Relaxed structures: AlGa2PO7

In AlGa2PO7, every P atom was replaced by N, As or Sb. Each began in the structure of AlGa2PO7, and the atoms and the lattice relaxed within its symmetry.

AlGa2PO7 (Cm), relaxed in PBEsol:
{"group": "Cm", "cell": {"a": 6.276, "b": 7.941, "c": 5.022, "beta": 108.45}, "sites": [["Al", "2a", 0.1271, 0, 0.7444], ["Ga", "4b", 0.4285, 0.3074, 0.1312], ["O", "2a", 0.3246, 0.5, 0.8215], ["O", "2a", 0.4113, 0, 0.7342], ["O", "2a", 0.4807, 0.5, 0.3673], ["O", "4b", 0.0862, 0.3396, 0.4176], ["O", "4b", 0.1645, 0.1858, 0.9701], ["P", "2a", 0.0865, 0.5, 0.5836]]}

AlGa2NO7 (Cm), unstable to distortion according to a learned potential, relaxed in PBEsol:
{"group": "Cm", "cell": {"a": 6.453, "b": 7.841, "c": 5.003, "beta": 105.56}, "sites": [["Al", "2a", 0.3784, 0.5, 0.2389], ["Ga", "4b", 0.0649, 0.1778, 0.8845], ["N", "2a", 0.4939, 0, 0.4891], ["O", "2a", 0.0878, 0.5, 0.2989], ["O", "2a", 0.1333, 0, 0.1463], ["O", "2a", 0.4963, 0.5, 0.6094], ["O", "4b", 0.306, 0.3129, 0.0057], ["O", "4b", 0.4398, 0.1378, 0.5741]]}

AlGa2AsO7 (Cm), relaxed in PBEsol:
{"group": "Cm", "cell": {"a": 6.379, "b": 8.061, "c": 5.09, "beta": 108.43}, "sites": [["Al", "2a", 0.1208, 0, 0.7446], ["As", "2a", 0.0814, 0.5, 0.5763], ["Ga", "4b", 0.4236, 0.3099, 0.1256], ["O", "2a", 0.3365, 0.5, 0.8341], ["O", "2a", 0.4046, 0, 0.7551], ["O", "2a", 0.4774, 0.5, 0.3679], ["O", "4b", 0.0976, 0.3246, 0.4108], ["O", "4b", 0.1628, 0.1863, 0.969]]}

AlGa2SbO7 (Cm), relaxed in PBEsol:
{"group": "Cm", "cell": {"a": 6.464, "b": 8.305, "c": 5.198, "beta": 110.19}, "sites": [["Al", "2a", 0.3835, 0.5, 0.2502], ["Ga", "4b", 0.0769, 0.1848, 0.8807], ["O", "2a", 0.0313, 0, 0.631], ["O", "2a", 0.1011, 0.5, 0.222], ["O", "2a", 0.153, 0, 0.1564], ["O", "4b", 0.3353, 0.314, 0.0297], ["O", "4b", 0.3914, 0.1952, 0.5917], ["Sb", "2a", 0.4351, 0, 0.4473]]}

AlGa2AsO7 (Cm), held on the lattice of AlGa2PO7, relaxed in r2SCAN:
{"group": "Cm", "cell": {"a": 6.271, "b": 7.932, "c": 5.006, "beta": 108.55}, "sites": [["Al", "2a", 0.1202, 0, 0.7451], ["As", "2a", 0.0816, 0.5, 0.5767], ["Ga", "4b", 0.4223, 0.3102, 0.1249], ["O", "2a", 0.3366, 0.5, 0.8354], ["O", "2a", 0.4058, 0, 0.7587], ["O", "2a", 0.4778, 0.5, 0.3696], ["O", "4b", 0.0995, 0.3242, 0.4104], ["O", "4b", 0.1616, 0.1875, 0.9664]]}

AlGa2AsO7 (Cm), held on the lattice of AlGa2PO7, relaxed in PBEsol:
{"group": "Cm", "cell": {"a": 6.276, "b": 7.941, "c": 5.022, "beta": 108.45}, "sites": [["Al", "2a", 0.3811, 0.5, 0.2565], ["As", "2a", 0.4188, 0, 0.4245], ["Ga", "4b", 0.0788, 0.1901, 0.8751], ["O", "2a", 0.0235, 0, 0.6318], ["O", "2a", 0.0938, 0.5, 0.239], ["O", "2a", 0.1627, 0, 0.1644], ["O", "4b", 0.3393, 0.3123, 0.0342], ["O", "4b", 0.3976, 0.1776, 0.5881]]}
